Relaxed structures from a DFT study of interstitial H at the P core of the 90° Shockley partial in InP (F-43m)

They can include metastable forms and reference structures, such as a clean host or a free molecule. Learned potentials proposed many of the starting structures, and made any amorphous part.

The defect in the dipole's cell (HIn288P288, charge -3), relaxed in r2SCAN:
577
Lattice="20.4103 -20.5032 0.021 22.9027 20.5032 -0.0398 0 0 16.707" pbc="T T T"
P 11.416 -10.678 0.015
P 18.679 -10.671 0.006
In 21.093 -9.821 0.005
P 21.129 -7.263 0.006
P 28.253 -7.306 0.001
In 30.651 -6.483 0.015
In 8.945 -6.382 0.015
In 23.541 -6.399 0.005
P 30.625 -3.96 0.011
P 37.659 -3.867 0.004
P 8.846 -3.825 0.017
P 23.674 -3.844 0.002
In 3.965 -2.99 0.006
In 18.92 -2.984 0.006
In 26.095 -2.979 0.009
P 19.351 -0.45 0.002
H 31.715 -0.351 0.021
In 1.132 0.422 0.002
In 8.189 0.4 0.037
In 21.765 0.437 0.005
P 22.077 2.988 -0.001
In 24.51 3.845 0.01
In 17.376 3.911 0.001
P 31.909 6.288 0.012
P 24.606 6.408 -0.002
P 17.439 6.453 0.002
In 27.038 7.235 0.006
In 34.312 7.233 -0.013
In 19.83 7.293 -0.006
P 12.642 9.802 -0.012
P 19.835 9.844 -0.007
P 27.056 9.805 -0.009
In 15.038 10.64 0.008
In 22.234 10.696 -0.014
In 29.479 10.653 0
P 14.994 13.18 0.036
P 29.439 13.223 -0.019
P 22.178 13.253 -0.023
In 17.361 14.083 -0.01
In 24.584 14.098 -0.025
In 33.006 -3.17 0.103
P 3.554 -0.449 0.069
In 29.095 0.336 0.096
In 31.946 3.67 0.062
P 33.084 -0.627 0.181
In 14.528 0.6 0.203
In 12.047 0.597 1.471
P 12.742 -3.727 1.931
In 12.662 -6.307 2.031
P 36.221 -0.437 2.044
In 40.888 0.452 2.036
P 11.424 3.041 2.019
In 6.761 3.897 2.035
In 13.786 3.947 2.05
In 9.072 7.292 2.033
P 20.833 16.649 2.047
In 23.221 17.507 2.046
P 22.881 20.057 2.044
P 17.634 -17.5 2.096
In 20.039 -16.651 2.1
P 19.922 -14.094 2.096
P 27.09 -14.061 2.069
In 15.074 -13.226 2.101
In 22.325 -13.244 2.095
P 15.054 -10.654 2.094
P 22.283 -10.689 2.092
P 29.451 -10.674 2.078
In 31.857 -9.858 2.092
In 10.212 -9.785 2.112
In 17.477 -9.806 2.097
In 24.682 -9.825 2.094
P 24.702 -7.278 2.093
P 31.831 -7.328 2.103
P 10.225 -7.192 2.1
P 17.517 -7.243 2.102
In 19.945 -6.396 2.098
In 27.104 -6.426 2.096
P 27.185 -3.891 2.099
P 5.222 -3.831 2.106
P 20.091 -3.838 2.104
In 22.525 -2.966 2.096
In 29.566 -2.981 2.128
In 36.48 -2.984 2.101
In 7.642 -2.924 2.143
In 15.266 -2.932 2.061
P 30.225 -0.563 2.142
P 15.889 -0.445 2.116
P 22.944 -0.429 2.083
In 4.795 0.426 2.136
In 18.26 0.428 2.109
In 25.418 0.414 2.065
P 33.254 2.876 2.145
P 4.399 2.973 2.075
P 18.506 2.985 2.084
P 25.737 2.973 2.075
In 28.224 3.767 2.096
In 35.646 3.82 2.081
In 20.905 3.856 2.089
P 21.004 6.415 2.082
P 28.262 6.354 2.078
P 35.567 6.395 2.069
P 13.841 6.479 2.08
In 30.707 7.177 2.111
In 16.243 7.28 2.089
In 23.412 7.273 2.083
P 16.238 9.823 2.099
P 23.435 9.835 2.076
P 30.713 9.777 2.081
In 18.626 10.683 2.08
In 25.85 10.683 2.075
P 18.573 13.233 2.072
P 25.809 13.248 2.066
In 20.96 14.096 2.065
In 28.227 14.109 2.071
In 34.213 -6.471 2.15
P 34.154 -3.944 2.215
P 7.247 -0.383 2.257
In 33.754 0.325 2.435
P 12.312 -0.427 3.856
In 11.634 -2.892 4.09
P 39.789 -0.425 4.145
In 37.377 0.453 4.101
P 14.923 2.972 4.12
P 7.879 3.102 4.146
In 10.268 3.944 4.118
P 10.262 6.484 4.122
P 24.437 16.642 4.141
In 19.644 17.523 4.141
P 21.238 -17.52 4.189
In 23.635 -16.662 4.188
P 16.306 -14.08 4.187
P 23.518 -14.107 4.183
In 18.718 -13.235 4.187
In 25.911 -13.243 4.175
P 11.419 -10.691 4.193
P 18.685 -10.676 4.182
P 25.864 -10.694 4.178
In 13.827 -9.775 4.175
In 21.097 -9.824 4.182
In 28.261 -9.845 4.172
P 21.135 -7.268 4.181
P 28.256 -7.312 4.182
P 13.851 -7.188 4.153
In 30.652 -6.479 4.194
In 16.299 -6.367 4.186
In 23.543 -6.396 4.182
In 9.023 -6.254 4.191
P 30.647 -3.977 4.204
P 37.696 -3.876 4.166
P 16.413 -3.804 4.193
P 23.677 -3.847 4.183
P 9.06 -3.645 4.199
In 3.937 -3 4.184
In 18.881 -2.967 4.181
In 26.092 -2.97 4.194
P 3.554 -0.454 4.179
P 19.327 -0.434 4.237
P 26.519 -0.446 4.176
In 29.042 0.286 4.208
In 1.15 0.431 4.162
In 14.707 0.399 4.194
In 21.758 0.434 4.177
P 29.412 2.883 4.185
P 22.092 2.986 4.166
P 36.914 2.992 4.169
In 31.931 3.603 4.241
In 17.312 3.835 4.163
In 24.528 3.839 4.158
In 39.319 3.862 4.155
P 31.912 6.249 4.194
P 17.408 6.395 4.172
P 24.622 6.409 4.16
In 34.306 7.215 4.162
In 12.657 7.303 4.166
In 19.805 7.257 4.168
In 27.052 7.252 4.155
P 12.641 9.838 4.168
P 19.822 9.814 4.163
P 27.082 9.83 4.155
In 15.04 10.662 4.186
In 22.22 10.677 4.162
In 29.509 10.698 4.158
P 15.006 13.199 4.208
P 22.168 13.235 4.153
P 29.508 13.288 4.15
In 17.378 14.082 4.162
In 24.571 14.086 4.152
In 32.969 -2.97 4.277
In 8.366 0.585 4.386
P 32.547 -0.495 4.463
In 10.848 0.587 5.657
In 36.508 -3.012 6.248
P 36.277 -0.468 6.172
In 25.317 0.436 6.223
In 40.925 0.446 6.24
P 11.437 3.036 6.179
In 20.896 3.837 6.249
In 28.179 3.81 6.231
In 13.826 3.862 6.223
P 13.838 6.417 6.234
P 28.242 6.387 6.248
In 30.688 7.199 6.248
In 9.073 7.288 6.222
In 23.412 7.256 6.246
P 23.432 9.82 6.246
P 30.706 9.794 6.247
In 25.847 10.666 6.242
P 18.582 13.213 6.242
P 25.8 13.229 6.236
In 20.966 14.091 6.245
In 28.216 14.086 6.231
P 20.844 16.646 6.233
In 23.23 17.512 6.237
P 22.934 20.069 6.24
P 17.634 -17.509 6.289
In 20.04 -16.655 6.283
P 19.921 -14.097 6.278
P 27.091 -14.066 6.277
In 15.063 -13.236 6.269
In 22.326 -13.244 6.274
P 15.047 -10.664 6.258
P 22.285 -10.688 6.272
P 29.455 -10.674 6.261
In 10.209 -9.786 6.275
In 17.471 -9.82 6.266
In 24.685 -9.816 6.262
In 31.857 -9.847 6.278
P 17.514 -7.26 6.259
P 24.709 -7.269 6.271
P 31.842 -7.318 6.281
P 10.222 -7.194 6.277
In 19.938 -6.407 6.265
In 27.114 -6.41 6.269
In 34.22 -6.449 6.312
In 12.659 -6.31 6.264
P 5.202 -3.861 6.261
P 20.075 -3.854 6.26
P 27.212 -3.874 6.284
P 34.166 -3.917 6.338
P 12.728 -3.725 6.271
In 22.501 -2.981 6.261
In 7.609 -2.933 6.264
In 15.232 -2.916 6.303
In 29.591 -2.932 6.273
P 30.179 -0.496 6.324
P 7 -0.443 6.316
P 22.897 -0.443 6.259
In 4.635 0.419 6.302
In 18.1 0.433 6.312
P 4.39 2.978 6.263
P 18.483 2.977 6.255
P 25.706 2.985 6.251
In 35.632 3.802 6.271
In 6.762 3.888 6.261
P 21.001 6.402 6.253
P 35.557 6.38 6.251
In 16.23 7.262 6.258
P 16.236 9.81 6.267
In 18.629 10.664 6.251
P 15.639 -0.379 6.419
P 33.235 2.86 6.375
In 33.825 0.305 6.486
P 10.576 -0.442 8.03
In 28.808 0.373 8.195
In 37.375 0.398 8.243
In 28.279 -9.81 8.345
P 13.879 -7.243 8.329
P 37.69 -3.922 8.33
P 16.461 -3.85 8.349
In 26.05 -2.973 8.341
In 11.261 -2.912 8.262
P 19.334 -0.456 8.348
P 39.78 -0.45 8.329
In 21.742 0.439 8.334
P 29.327 2.929 8.342
P 7.939 2.976 8.325
P 22.072 2.987 8.345
P 15.005 3.105 8.335
In 24.506 3.844 8.335
In 10.297 3.894 8.278
In 17.381 3.905 8.347
In 39.295 3.85 8.337
P 10.259 6.439 8.301
P 17.442 6.449 8.345
P 24.604 6.408 8.342
In 27.033 7.242 8.338
In 34.288 7.215 8.332
In 12.66 7.256 8.32
In 19.837 7.286 8.344
P 12.647 9.793 8.326
P 19.838 9.837 8.344
P 27.052 9.81 8.337
In 22.238 10.686 8.338
In 29.476 10.654 8.335
P 22.183 13.242 8.333
P 29.438 13.224 8.328
In 17.381 14.04 8.331
In 24.589 14.09 8.33
P 24.464 16.646 8.323
In 19.635 17.496 8.324
P 21.24 -17.524 8.373
In 23.63 -16.657 8.371
P 16.283 -14.092 8.364
P 23.522 -14.099 8.363
In 18.7 -13.242 8.364
In 25.904 -13.198 8.35
P 11.406 -10.692 8.369
P 18.67 -10.681 8.36
P 25.875 -10.653 8.352
In 13.827 -9.817 8.351
In 21.084 -9.828 8.358
P 21.117 -7.271 8.36
P 28.297 -7.266 8.354
In 8.943 -6.38 8.366
In 16.317 -6.404 8.352
In 23.527 -6.405 8.356
In 30.699 -6.42 8.364
P 23.641 -3.853 8.36
P 30.758 -3.88 8.352
P 8.845 -3.823 8.369
In 3.972 -2.995 8.365
In 18.906 -2.99 8.355
P 3.578 -0.452 8.438
P 26.368 -0.434 8.354
In 1.167 0.427 8.393
In 8.189 0.4 8.39
P 36.894 2.937 8.353
In 31.825 3.694 8.379
P 31.873 6.304 8.353
In 15.036 10.648 8.354
P 14.994 13.19 8.378
In 33.158 -3.076 8.523
In 14.535 0.595 8.551
P 33.904 -0.611 9.081
In 12.051 0.594 9.82
P 35.929 -0.626 10.098
P 12.739 -3.727 10.284
P 29.869 -0.479 10.33
P 19.919 -14.095 10.449
P 27.089 -14.065 10.422
In 15.015 -13.284 10.45
In 22.324 -13.242 10.448
P 15.026 -10.699 10.446
P 22.284 -10.686 10.444
P 29.447 -10.686 10.429
In 31.859 -9.903 10.433
In 17.451 -9.835 10.45
In 24.684 -9.818 10.443
P 31.836 -7.377 10.431
P 24.709 -7.269 10.441
In 19.924 -6.411 10.45
In 27.113 -6.413 10.434
In 12.66 -6.307 10.383
P 27.196 -3.865 10.425
In 36.489 -3.126 10.421
In 22.485 -2.975 10.446
In 29.6 -3.025 10.419
In 15.263 -2.933 10.416
In 40.886 0.443 10.422
In 25.252 0.456 10.435
P 4.405 2.969 10.432
P 11.427 3.037 10.37
P 18.508 2.984 10.436
P 25.682 2.994 10.44
In 35.513 3.689 10.408
In 28.153 3.816 10.431
In 6.765 3.894 10.389
In 13.79 3.941 10.4
In 20.907 3.852 10.442
P 35.497 6.299 10.413
P 21.006 6.413 10.437
P 28.233 6.391 10.438
P 13.844 6.473 10.429
In 30.675 7.212 10.441
In 9.071 7.281 10.383
In 16.248 7.269 10.434
In 23.416 7.268 10.435
P 16.242 9.812 10.438
P 23.437 9.831 10.432
P 30.703 9.802 10.429
In 18.632 10.67 10.435
In 25.853 10.678 10.43
P 18.578 13.22 10.432
P 25.812 13.242 10.424
In 20.965 14.083 10.423
In 28.23 14.103 10.425
P 20.839 16.637 10.413
In 23.226 17.5 10.408
P 22.878 20.05 10.417
P 17.643 -17.51 10.45
In 20.046 -16.65 10.457
In 10.208 -9.78 10.459
P 17.498 -7.267 10.456
P 10.223 -7.189 10.452
In 34.217 -6.546 10.521
P 20.059 -3.852 10.46
P 5.227 -3.836 10.464
In 7.646 -2.927 10.498
P 15.891 -0.446 10.472
P 22.831 -0.429 10.461
In 4.81 0.424 10.503
In 18.262 0.427 10.464
P 33.003 2.846 10.521
P 34.151 -4.021 10.642
P 7.258 -0.386 10.614
In 32.229 0.365 10.754
P 12.314 -0.426 12.209
In 37.099 0.411 12.342
In 11.636 -2.891 12.444
P 39.59 -0.438 12.422
In 28.811 0.389 12.444
P 21.244 -17.525 12.54
In 23.639 -16.664 12.542
P 16.276 -14.109 12.531
P 23.513 -14.111 12.535
In 18.694 -13.253 12.534
In 25.906 -13.253 12.528
P 11.413 -10.688 12.54
P 18.672 -10.692 12.532
P 25.85 -10.705 12.529
In 28.247 -9.873 12.522
In 13.824 -9.778 12.524
In 21.085 -9.834 12.531
P 21.126 -7.277 12.531
P 28.231 -7.34 12.525
P 13.847 -7.191 12.505
In 30.647 -6.602 12.524
In 16.296 -6.372 12.54
In 23.534 -6.404 12.526
In 9.025 -6.253 12.545
P 30.6 -4.093 12.488
P 23.658 -3.851 12.525
P 37.678 -3.886 12.537
In 3.94 -3.005 12.541
In 18.871 -2.969 12.543
In 26.068 -2.985 12.515
P 3.555 -0.459 12.537
P 26.398 -0.439 12.519
In 1.151 0.425 12.525
In 14.709 0.399 12.549
P 29.341 2.929 12.536
P 14.924 2.973 12.476
P 22.078 2.99 12.536
P 36.855 2.962 12.473
P 7.881 3.097 12.499
In 17.315 3.833 12.517
In 39.287 3.83 12.479
In 10.271 3.935 12.47
In 24.507 3.857 12.534
P 17.409 6.393 12.524
P 24.615 6.421 12.528
P 10.261 6.473 12.473
In 34.301 7.221 12.503
In 12.658 7.285 12.519
In 19.805 7.256 12.525
In 27.046 7.261 12.532
P 12.641 9.817 12.519
P 19.821 9.814 12.525
P 27.08 9.836 12.52
In 15.05 10.612 12.539
In 22.222 10.673 12.52
In 29.506 10.702 12.519
P 22.169 13.231 12.514
P 29.509 13.29 12.508
In 17.378 14.063 12.522
In 24.573 14.081 12.509
P 24.44 16.637 12.501
In 19.622 17.522 12.484
P 16.405 -3.808 12.55
P 9.062 -3.645 12.555
P 19.302 -0.434 12.61
In 21.722 0.442 12.575
In 31.833 3.755 12.597
P 31.872 6.342 12.555
P 15.021 13.143 12.566
In 32.901 -3.152 12.701
In 8.373 0.581 12.743
P 32.188 -0.672 13.189
In 10.852 0.586 14.014
P 30.223 -0.626 14.302
P 36.177 -0.471 14.517
In 40.813 0.431 14.528
P 11.438 3.035 14.535
P 17.617 -17.514 14.609
In 20.029 -16.664 14.621
P 19.91 -14.105 14.623
P 27.086 -14.074 14.629
In 22.316 -13.252 14.623
In 15.074 -13.225 14.622
P 15.051 -10.656 14.608
P 22.276 -10.694 14.622
P 29.445 -10.691 14.612
In 31.852 -9.881 14.632
In 10.212 -9.784 14.631
In 17.476 -9.816 14.619
In 24.675 -9.826 14.614
P 31.826 -7.353 14.639
P 17.52 -7.256 14.612
P 24.697 -7.276 14.617
P 10.224 -7.193 14.631
In 19.945 -6.405 14.619
In 27.103 -6.437 14.616
In 12.66 -6.308 14.618
P 5.205 -3.863 14.618
P 20.085 -3.851 14.615
P 27.172 -3.888 14.61
P 12.728 -3.723 14.626
In 29.581 -3.113 14.566
In 22.513 -2.979 14.621
In 36.466 -3.03 14.615
In 7.612 -2.934 14.62
P 22.917 -0.44 14.633
In 25.333 0.45 14.636
P 33.235 2.948 14.645
P 4.39 2.974 14.617
P 18.478 2.981 14.617
P 25.698 2.994 14.625
In 20.89 3.843 14.618
In 28.167 3.803 14.633
In 35.648 3.845 14.599
In 6.762 3.881 14.614
In 13.826 3.863 14.58
P 13.837 6.418 14.594
P 20.997 6.406 14.615
P 28.244 6.38 14.623
P 35.563 6.41 14.592
In 9.07 7.273 14.574
In 16.233 7.251 14.615
In 23.407 7.262 14.615
P 16.239 9.797 14.631
P 23.431 9.824 14.608
P 30.704 9.807 14.615
In 18.624 10.674 14.612
In 25.847 10.668 14.607
P 18.573 13.228 14.615
P 25.802 13.23 14.596
In 20.958 14.1 14.597
In 28.218 14.085 14.591
P 20.825 16.659 14.58
In 23.215 17.518 14.582
P 22.856 20.07 14.56
In 34.22 -6.536 14.661
P 34.156 -4.008 14.713
In 15.231 -2.915 14.662
P 7.003 -0.444 14.671
In 4.638 0.416 14.655
In 18.09 0.437 14.686
In 30.68 7.22 14.65
P 15.632 -0.377 14.781
In 33.815 0.448 14.753
P 10.576 -0.443 16.387
In 11.261 -2.913 16.618
P 26.589 -0.452 16.645
In 37.305 0.445 16.639
In 10.297 3.896 16.633
P 21.225 -17.526 16.715
In 23.618 -16.665 16.719
P 16.3 -14.077 16.713
P 23.511 -14.108 16.713
In 18.713 -13.233 16.715
In 25.893 -13.213 16.702
P 25.856 -10.671 16.705
In 13.838 -9.804 16.704
In 28.26 -9.842 16.698
P 13.886 -7.232 16.681
In 16.326 -6.396 16.706
P 16.472 -3.843 16.703
P 39.726 -0.43 16.653
P 29.434 2.902 16.683
P 7.938 2.976 16.681
P 36.906 2.994 16.678
P 15.002 3.109 16.693
In 39.315 3.862 16.671
P 10.257 6.441 16.657
In 12.656 7.263 16.681
P 24.457 16.654 16.667
In 19.616 17.519 16.67
